Relaxed point defects in ZrSi2O6 (C2/c)

Each is one defect in a periodic cell, named by the atoms that it adds and removes. Nearby atoms may have rearranged, and its site needn't be the most stable one. Unless it was free, the lattice is the bulk crystal's, which may come from another functional.

One interstitial Na atom (NaO48Si16Zr8, charge -1), loosely relaxed in r2SCAN:
73
Lattice="-9.9006 0 0.0098 -1.7624 9.2017 5.076 1.7624 9.2017 -5.076" pbc="T T T"
O -4.732 9.256 -4.815
O -7.2 8.518 -4.325
Si -1.604 8.444 -3.883
Zr 1.302 10.218 -3.775
Si -5.648 8.479 -3.731
O -5.09 6.975 -3.573
O -0.176 11.516 -3.625
O -0.064 8.554 -3.327
O -2.628 9.163 -2.851
O -0.617 4.641 -2.368
O -5.631 9.215 -2.293
O -0.606 13.772 -2.337
O -3.098 5.169 -1.811
O -3.073 14.387 -1.807
O -8.096 9.825 -1.742
O -3.195 11.433 -1.633
O -7.987 6.848 -1.488
Si -2.598 9.955 -1.436
Zr -4.505 3.507 -1.273
Si -7.463 5.366 -1.27
Zr -4.576 12.745 -1.256
Si -7.47 14.56 -1.294
Si -1.551 5.349 -1.229
Si -6.556 9.938 -1.163
Si -1.534 14.524 -1.238
Zr 0.308 8.298 -1.052
O -6.033 2.292 -1.037
O -1.138 6.876 -1.026
O -6.065 11.469 -1.018
O -0.962 16.024 -1.03
O -1.071 10.005 -0.942
O -5.911 5.192 -0.7
O -5.934 14.424 -0.7
O -3.47 9.18 -0.293
O -8.398 4.581 -0.192
O -8.418 13.876 -0.161
O -1.48 4.561 0.188
O -1.503 13.842 0.237
O -6.444 9.209 0.275
O -3.961 3.971 0.715
O -3.99 13.206 0.712
O -3.838 6.921 1.027
O -8.838 8.425 0.96
O -8.753 11.538 1.024
O -3.847 16.108 1.04
O -8.868 2.329 1.112
Si -3.357 8.458 1.146
Zr -10.228 10.152 1.08
Si -8.355 3.852 1.246
Si -8.323 13.053 1.24
Si -2.419 3.838 1.294
Zr -5.333 5.648 1.271
Si -2.446 12.998 1.307
Zr -5.37 14.881 1.288
Si -7.306 8.456 1.44
O -1.969 11.505 1.414
Na -0.568 15.725 1.382
O -6.711 6.972 1.625
O -1.81 8.564 1.71
O -6.815 4.019 1.826
O -6.782 13.222 1.824
O -4.277 9.175 2.283
O -9.261 13.825 2.338
O -9.289 4.587 2.362
O -7.254 9.248 2.853
O -9.817 9.8 3.307
O -9.709 6.876 3.601
O -4.793 11.414 3.58
Zr -11.16 8.222 3.708
Si -4.249 9.902 3.727
Si -8.293 9.964 3.879
O -2.715 9.786 4.334
O -5.188 9.144 4.812

One interstitial Na atom (NaO48Si16Zr8, atomic moments summing to 0.8 μB), loosely relaxed in r2SCAN:
73
Lattice="-9.9006 0 0.0098 -1.7624 9.2017 5.076 1.7624 9.2017 -5.076" pbc="T T T"
O -4.732 9.256 -4.835
O -7.199 8.52 -4.337
Si -1.6 8.433 -3.863
Zr 1.31 10.24 -3.79
Si -5.641 8.479 -3.747
O -5.095 6.97 -3.594
O -0.189 11.505 -3.621
O -0.052 8.53 -3.292
O -2.597 9.164 -2.814
O -0.607 4.648 -2.362
O -5.62 9.211 -2.309
O -0.609 13.761 -2.336
O -3.097 5.173 -1.811
O -8.09 9.806 -1.763
O -3.082 14.391 -1.811
O -3.126 11.439 -1.566
O -8.024 6.839 -1.507
Si -2.585 9.937 -1.394
Zr -4.504 3.51 -1.269
Si -7.467 5.354 -1.276
Zr -4.557 12.735 -1.265
Si -7.456 14.559 -1.302
Si -1.555 5.335 -1.223
Si -6.545 9.94 -1.187
Si -1.542 14.516 -1.249
O -6.043 2.3 -1.059
Zr 0.343 8.239 -1.092
O -1.104 6.86 -1.017
O -6.057 11.471 -1.047
O -0.964 16.017 -1.033
O -1.049 9.918 -0.853
O -5.919 5.207 -0.712
O -5.921 14.414 -0.708
O -3.477 9.175 -0.267
O -8.403 4.584 -0.196
O -8.414 13.883 -0.169
O -1.487 4.55 0.192
O -1.502 13.838 0.231
O -6.442 9.217 0.253
O -3.975 3.98 0.718
O -3.986 13.193 0.718
O -8.861 8.518 0.896
O -8.797 11.56 1.032
O -8.862 2.331 1.104
O -3.848 6.919 1.057
Zr -10.269 10.216 1.148
O -3.84 16.1 1.062
Si -8.35 3.856 1.244
Si -3.373 8.456 1.174
Si -8.318 13.072 1.235
Si -2.434 3.832 1.295
Zr -5.358 5.659 1.27
Si -2.448 13.026 1.311
Zr -5.374 14.878 1.282
Na -0.535 15.702 1.335
Si -7.317 8.476 1.408
O -1.932 11.531 1.447
O -6.779 6.969 1.563
O -1.822 8.587 1.736
O -6.808 4.013 1.821
O -6.782 13.216 1.819
O -4.293 9.178 2.303
O -9.267 13.837 2.326
O -9.287 4.594 2.352
O -7.272 9.247 2.828
O -9.82 9.814 3.277
O -9.699 6.881 3.593
O -4.79 11.417 3.602
Zr -11.167 8.195 3.721
Si -4.255 9.903 3.747
Si -8.291 9.971 3.867
O -2.713 9.779 4.342
O -5.181 9.144 4.841

One interstitial Na atom (NaO96Si32Zr16, charge +1), loosely relaxed in r2SCAN:
145
Lattice="11.663 0 -5.0858 8.1382 -9.2017 5.0661 -8.1382 -9.2017 -5.0661" pbc="T T T"
O 4.457 -9.883 -9.427
Zr 3.083 -8.129 -8.883
O 1.707 -9.883 -8.332
O -0.779 -9.211 -7.808
O 6.067 -9.225 -7.414
O 8.566 -13.222 -6.902
O 3.592 -8.626 -6.886
O 8.554 -3.999 -6.905
O 3.635 -11.574 -6.599
O 8.657 -6.937 -6.542
Si 4.214 -13.072 -6.364
Si -0.75 -8.467 -6.375
Si 9.153 -8.465 -6.391
Zr 7.136 -5.687 -6.365
Zr 7.167 -14.889 -6.343
Zr 2.163 -10.234 -6.26
Si 5.14 -8.482 -6.309
O 5.646 -6.961 -6.166
O 0.687 -11.533 -6.128
O 5.751 -13.194 -5.804
O 0.792 -8.597 -5.777
O 5.742 -4.019 -5.808
O 3.264 -13.814 -5.29
O -1.692 -9.2 -5.278
O 8.206 -9.197 -5.296
O 3.258 -4.605 -5.288
O 10.169 -13.829 -4.883
O -4.723 -9.209 -4.865
O 5.202 -9.206 -4.868
O 10.149 -4.583 -4.877
O 7.681 -14.403 -4.359
O 12.628 -9.785 -4.36
O 7.662 -5.205 -4.371
O 2.727 -9.793 -4.315
O 12.724 -16.08 -4.021
O 7.777 -11.457 -4.013
O -2.132 -11.45 -3.995
O 2.819 -6.854 -3.994
O 12.716 -6.843 -4.012
O 7.791 -2.274 -4.009
Si 13.221 -14.549 -3.867
Si 8.272 -9.931 -3.859
Si 13.25 -5.339 -3.858
Si 3.328 -14.538 -3.845
Si 9.224 -14.55 -3.778
Zr 6.282 -12.724 -3.804
Si -5.645 -9.956 -3.764
Si -1.63 -9.927 -3.837
Zr 1.314 -8.109 -3.772
Zr 11.218 -8.129 -3.815
Si -0.685 -5.334 -3.781
Si 3.32 -5.329 -3.848
Si 9.19 -5.345 -3.785
Zr 6.26 -3.524 -3.823
Na 11.163 -2.765 -3.798
Si 8.283 -0.751 -3.843
Si 4.279 -9.932 -3.749
O 9.718 -16.081 -3.617
O -5.144 -11.478 -3.609
O 4.771 -11.46 -3.618
O -0.194 -6.858 -3.603
O 9.715 -6.849 -3.606
O 4.777 -2.248 -3.622
O 4.867 -14.394 -3.266
O 9.813 -9.786 -3.272
O 4.862 -5.186 -3.264
O -0.089 -9.789 -3.25
O 2.378 -13.804 -2.756
O 12.278 -13.823 -2.763
O 7.323 -9.204 -2.763
O 12.296 -4.55 -2.781
O -2.576 -9.191 -2.744
O 2.376 -4.605 -2.741
O 9.302 -4.523 -2.389
O -0.61 -13.797 -2.341
O 9.287 -13.818 -2.342
O 4.341 -9.201 -2.314
O 14.233 -9.2 -2.334
O -0.617 -4.599 -2.343
O 6.801 -13.217 -1.825
O 1.85 -8.606 -1.803
O 11.746 -8.607 -1.828
O 6.801 -4.007 -1.835
O 6.889 -16.149 -1.473
O 1.935 -11.553 -1.465
O 11.841 -11.558 -1.485
O 16.796 -6.961 -1.472
O 6.892 -6.945 -1.481
O 1.951 -2.338 -1.482
Zr 5.387 -14.879 -1.277
Si 2.436 -13.078 -1.315
Si 12.337 -13.083 -1.329
Zr 0.435 -10.286 -1.257
Zr 10.344 -10.29 -1.289
Si 7.386 -8.472 -1.327
Si 17.299 -8.483 -1.322
Zr 5.392 -5.678 -1.278
Si -1.571 -3.876 -1.262
Si 2.448 -3.863 -1.311
Si 3.387 -17.673 -1.235
Si -1.554 -13.083 -1.229
Si 8.345 -13.08 -1.246
Si 3.394 -8.468 -1.218
Si 13.287 -8.463 -1.242
Si 8.337 -3.857 -1.25
O 3.888 -16.152 -1.076
O -1.061 -11.558 -1.067
O 8.843 -11.556 -1.09
O 3.889 -6.942 -1.069
O 13.783 -6.935 -1.095
O -1.004 -2.378 -0.999
O 3.979 -13.212 -0.732
O -0.969 -8.604 -0.719
O 8.929 -8.61 -0.742
O 3.983 -4.007 -0.724
O 1.496 -13.821 -0.22
O 6.438 -9.2 -0.227
O 16.371 -9.217 -0.211
O 1.488 -4.558 -0.189
O 8.405 -13.813 0.192
O 3.454 -9.198 0.219
O 13.353 -9.187 0.2
O 8.412 -4.612 0.174
O 5.912 -14.393 0.71
O 10.867 -9.793 0.704
O 5.925 -5.182 0.705
O 6.008 -11.461 1.069
O 10.973 -6.861 1.057
Zr 4.496 -12.724 1.249
Si 6.499 -9.933 1.206
Zr 9.464 -8.113 1.231
Si 2.505 -9.93 1.314
Si 12.408 -9.927 1.292
Si 7.467 -5.327 1.288
Zr 4.522 -3.526 1.266
O 7.962 -6.853 1.443
O 3.002 -11.457 1.461
O 3.101 -14.405 1.802
O 8.05 -9.798 1.775
O 3.116 -5.204 1.815
O 5.574 -9.212 2.326
O 12.467 -9.206 2.736
O 9.983 -8.604 3.235
Zr 8.61 -10.245 3.725
O 7.183 -8.629 4.344
